Relaxed surfaces of ScAl3 (Pm-3m)

Miller indices refer to the conventional cell with roughly a = 4.1 Å. A slab's termination, or an adsorbate's site, needn't be the most stable one. Unless it was free, the lattice is the bulk crystal's, which may come from another functional.

A (111) slab (12 Al and 4 Sc atoms), relaxed in r2SCAN:
16
Lattice="5.7786 0 0 2.8893 5.0044 0 0 0 21.9773" pbc="T T F"
Al 2.889 0.026 7.332
Al 1.467 2.489 7.332
Al 4.312 2.489 7.332
Sc 0 0 7.475
Al 1.467 0.847 9.77
Al 4.311 0.847 9.77
Al 2.889 3.31 9.77
Sc 5.779 3.336 9.84
Sc 2.889 1.668 12.138
Al 5.779 1.694 12.208
Al 4.357 4.157 12.208
Al 7.201 4.157 12.208
Sc 0 0 14.502
Al 4.356 2.515 14.645
Al 7.201 2.515 14.645
Al 5.779 4.979 14.645

A (111) slab with F added as an adsorbate (36 Al, 1 F and 12 Sc atoms), relaxed in r2SCAN with the first 24 atoms held:
49
Lattice="8.6679 5.0044 0 0 10.0088 0 0 0 21.9773" pbc="T T F"
Al 1.467 2.489 6.082
Al 4.312 2.489 6.082
Al 0 5.03 6.082
Al 5.779 5.03 6.082
Al 1.422 7.494 6.082
Al 4.356 7.494 6.082
Al 7.201 7.494 6.082
Al 2.889 10.035 6.082
Al 7.246 12.498 6.082
Sc 0 0 6.225
Sc 2.889 5.004 6.225
Sc 5.779 10.009 6.225
Al 1.467 0.847 8.52
Al 2.889 3.31 8.52
Al 1.422 5.852 8.52
Al 4.357 5.852 8.52
Al 7.201 5.852 8.52
Al 0 8.315 8.52
Al 5.779 8.315 8.52
Al 4.311 10.856 8.52
Al 7.246 10.856 8.52
Sc 0 3.336 8.59
Sc 5.779 3.336 8.59
Sc 2.889 8.341 8.59
Sc 5.766 6.662 10.841
Sc 2.878 1.671 10.885
Al 1.449 4.16 10.918
Al 7.214 4.175 10.902
Sc 0 6.665 10.915
Al 8.665 6.687 10.928
Al 4.38 4.14 10.954
Al 2.891 6.703 10.95
Al 7.263 9.149 11.02
Al 1.488 9.158 10.952
Al 4.333 9.17 10.982
Al 5.769 11.68 10.962
Sc 2.905 5.005 13.235
Sc 0.019 10.008 13.232
Al 7.14 12.697 13.212
Al 7.233 7.403 13.279
Al 1.413 2.53 13.389
Al 4.341 2.511 13.393
Al 0.102 4.953 13.433
Al 5.768 5.019 13.398
Al 1.479 7.505 13.383
Al 4.326 7.519 13.381
Al 2.899 9.99 13.414
Sc 5.85 10.014 13.397
F 7.492 10.223 14.708

A (111) slab with F added as an adsorbate (36 Al, 1 F and 12 Sc atoms), relaxed in r2SCAN with the first 24 atoms held:
49
Lattice="8.6679 5.0044 0 0 10.0088 0 0 0 21.9773" pbc="T T F"
Al 1.467 2.489 6.082
Al 4.312 2.489 6.082
Al 0 5.03 6.082
Al 5.779 5.03 6.082
Al 1.422 7.494 6.082
Al 4.356 7.494 6.082
Al 7.201 7.494 6.082
Al 2.889 10.035 6.082
Al 7.246 12.498 6.082
Sc 0 0 6.225
Sc 2.889 5.004 6.225
Sc 5.779 10.009 6.225
Al 1.467 0.847 8.52
Al 2.889 3.31 8.52
Al 1.422 5.852 8.52
Al 4.357 5.852 8.52
Al 7.201 5.852 8.52
Al 0 8.315 8.52
Al 5.779 8.315 8.52
Al 4.311 10.856 8.52
Al 7.246 10.856 8.52
Sc 0 3.336 8.59
Sc 5.779 3.336 8.59
Sc 2.889 8.341 8.59
Sc 2.884 1.671 10.894
Al 1.416 4.16 10.948
Al 4.348 4.172 10.913
Sc 0.014 6.672 10.871
Sc 5.786 6.661 10.871
Al 8.663 6.702 10.948
Al 1.45 9.162 10.913
Al 2.898 6.711 10.953
Al 4.316 9.16 10.989
Al 7.24 9.165 10.962
Al 5.783 11.7 10.989
Al 7.194 14.152 10.953
Sc 2.899 4.994 13.234
Sc 0.013 10.006 13.234
Al 1.417 2.518 13.348
Al 4.379 2.594 13.333
Al 2.832 9.924 13.333
Sc 5.787 10.004 13.324
Al 0.02 4.981 13.4
Al 5.795 4.975 13.413
Al 1.478 7.507 13.413
Al 4.334 7.475 13.367
Al 7.254 7.501 13.4
Al 7.251 12.526 13.367
F 4.213 10.913 14.463

A (111) slab with F added as an adsorbate (36 Al, 1 F and 12 Sc atoms), relaxed in r2SCAN with the first 24 atoms held:
49
Lattice="8.6679 5.0044 0 0 10.0088 0 0 0 21.9773" pbc="T T F"
Al 1.467 2.489 6.082
Al 4.312 2.489 6.082
Al 0 5.03 6.082
Al 5.779 5.03 6.082
Al 1.422 7.494 6.082
Al 4.356 7.494 6.082
Al 7.201 7.494 6.082
Al 2.889 10.035 6.082
Al 7.246 12.498 6.082
Sc 0 0 6.225
Sc 2.889 5.004 6.225
Sc 5.779 10.009 6.225
Al 1.467 0.847 8.52
Al 2.889 3.31 8.52
Al 1.422 5.852 8.52
Al 4.357 5.852 8.52
Al 7.201 5.852 8.52
Al 0 8.315 8.52
Al 5.779 8.315 8.52
Al 4.311 10.856 8.52
Al 7.246 10.856 8.52
Sc 0 3.336 8.59
Sc 5.779 3.336 8.59
Sc 2.889 8.341 8.59
Sc 2.892 1.669 10.874
Al 1.418 4.151 10.941
Al 4.364 4.156 10.941
Sc 0 6.67 10.874
Al 2.886 6.705 10.941
Sc 5.776 6.674 10.874
Al 4.304 9.161 10.941
Al 7.25 9.156 10.941
Al 5.782 11.71 10.941
Al 0 1.672 10.994
Al 7.22 4.168 10.994
Al 1.448 9.173 10.994
Sc 2.889 5.004 13.242
Sc 5.779 10.009 13.242
Al 1.427 2.59 13.322
Al 5.712 4.946 13.323
Al 1.528 7.478 13.323
Al 7.241 7.593 13.323
Al 2.956 9.95 13.322
Al 7.139 12.483 13.323
Al 4.331 2.5 13.407
Al 0 5.008 13.406
Al 4.337 7.505 13.406
Sc 0.001 0.001 13.63
F 0.008 0.004 15.477
